Relaxed point defects in Ba3Si6O12N2 (P-3)

Each is one defect in a periodic cell, named by the atoms that it adds and removes. Nearby atoms may have rearranged, and its site needn't be the most stable one. Unless it was free, the lattice is the bulk crystal's, which may come from another functional.

One Ba vacancy (Ba17N12O72Si36, net moment 0.2 μB), relaxed in r2SCAN:
137
Lattice="0 -13.0259 0 -11.2808 6.513 0 7.5205 -13.0259 -12.9751" pbc="T T T"
Ba 7.503 -25.989 -12.956
Ba 3.821 -19.555 -12.956
Ba -0.047 -13.07 -12.956
Ba 3.759 -15.197 -12.321
Ba -0.001 -8.683 -12.267
O 4.399 -21.91 -11.934
O -2.028 -17.797 -11.934
O -2.375 -12.394 -11.935
O 1.32 -19.178 -11.81
O 5.34 -17.516 -11.835
O 0.96 -15.406 -11.835
O 4.977 -12.668 -11.835
O 1.53 -11.093 -11.81
O -2.854 -8.804 -11.81
Si 3.905 -22.213 -10.478
Si -1.519 -18.074 -10.478
Si -2.391 -11.815 -10.478
Si 1.384 -18.448 -10.407
Si 5.938 -17.957 -10.438
Si 0.278 -15.703 -10.438
Si 5.061 -11.928 -10.438
Si 2.13 -11.514 -10.407
Si -3.518 -9.114 -10.407
O 2.716 -17.492 -10.275
O -1.203 -14.991 -10.339
O -5.218 -13.083 -10.339
O 2.292 -13.145 -10.274
O -5.012 -8.439 -10.274
O -4.863 -4.489 -10.339
O -1.082 -10.856 -10.234
O 2.421 -8.532 -10.234
O -1.343 -6.661 -10.234
N 0.036 -17.389 -10.13
N 3.721 -10.876 -10.13
N -3.761 -10.811 -10.13
N -3.761 -15.196 -9.335
N 3.759 -15.196 -9.28
O 4.819 -21.618 -9.234
O -2.49 -17.58 -9.234
O -2.333 -12.903 -9.234
O 1.453 -19.435 -9.077
O 5.042 -17.553 -9.106
O 1.077 -15.13 -9.106
Si -2.142 -14.513 -9.11
Si -5.163 -14.135 -9.109
O 5.158 -12.906 -9.105
O 1.241 -11.08 -9.077
N -0.001 -8.683 -9.129
O -2.698 -8.56 -9.077
Si -3.98 -3.915 -9.11
Si 3.539 -16.89 -8.982
Si 2.402 -14.159 -8.982
Si -5.945 -8.027 -8.982
Si -0.24 -10.375 -8.917
Si 1.583 -8.043 -8.917
Si -1.348 -7.631 -8.917
O -1.691 -14.958 -7.654
O -5.003 -13.523 -7.654
O -4.591 -4.082 -7.654
O 2.886 -17.193 -7.568
O 2.467 -13.443 -7.568
O -5.357 -8.441 -7.568
O -0.907 -10.716 -7.518
O 2.212 -8.451 -7.518
O -1.309 -6.883 -7.518
Ba 0.023 -17.4 -7.151
Ba 3.719 -10.859 -7.15
Ba -3.745 -10.817 -7.15
Ba 0.004 -13.037 -6.451
Ba -3.774 -6.511 -6.451
Ba -7.514 0.011 -6.451
Ba -7.522 -8.683 -5.815
Ba -0.001 -8.683 -5.799
Ba -3.761 -2.17 -5.81
O 0.88 -15.398 -5.397
O -2.487 -12.607 -5.404
O -5.907 -11.076 -5.397
O 1.572 -11.09 -5.381
O -2.871 -8.843 -5.381
O -6.257 -6.089 -5.397
O 1.296 -6.118 -5.381
O -2.157 -4.569 -5.404
O -6.64 -2.361 -5.404
Si 0.236 -15.695 -3.976
Si -2.404 -11.888 -3.991
Si -5.328 -11.485 -3.976
Si 2.157 -11.499 -3.963
Si -3.519 -9.144 -3.963
Si -6.192 -5.383 -3.976
Si 1.359 -5.406 -3.963
Si -1.575 -5 -3.991
Si -7.305 -2.649 -3.991
O -1.067 -10.913 -3.891
O -1.4 -6.645 -3.891
O -4.853 -4.432 -3.853
O -8.818 -1.978 -3.891
O -1.257 -1.985 -3.853
O -5.174 -0.094 -3.852
O -5.009 -8.459 -3.836
O -8.972 -6.619 -3.836
O -8.584 2.055 -3.836
N -3.747 -10.838 -3.682
N 0.006 -4.362 -3.682
N -7.542 -4.337 -3.682
N -7.522 -8.683 -2.861
N -3.761 -2.17 -2.844
O 1.078 -15.12 -2.685
O -2.317 -12.925 -2.716
O 1.232 -11.058 -2.669
O -6.248 -11.043 -2.685
N -0.001 -8.683 -2.713
O -2.675 -8.564 -2.669
O -6.115 -6.4 -2.685
O 1.439 -6.428 -2.669
O -2.516 -4.557 -2.717
O -6.451 -2.055 -2.716
Si -4 -3.868 -2.552
Si -2.172 -1.528 -2.552
Si -5.112 -1.115 -2.552
Si -0.268 -10.404 -2.53
Si -5.946 -8.031 -2.54
Si -8.875 -7.645 -2.54
Si -1.358 -7.591 -2.529
Si -9.658 -1.542 -2.53
Si -7.744 2.652 -2.54
O -1.029 -10.814 -1.215
O -1.332 -6.727 -1.215
O -8.922 -1.995 -1.215
O -5.373 -8.443 -1.124
O -8.804 -6.943 -1.124
O -4.641 -4.168 -1.135
O -1.592 -1.934 -1.135
O -5.051 -0.41 -1.135
O -8.387 2.362 -1.124
Ba -3.77 -10.833 -0.656
Ba -7.536 -4.359 -0.656
Ba 0.021 -4.345 -0.657
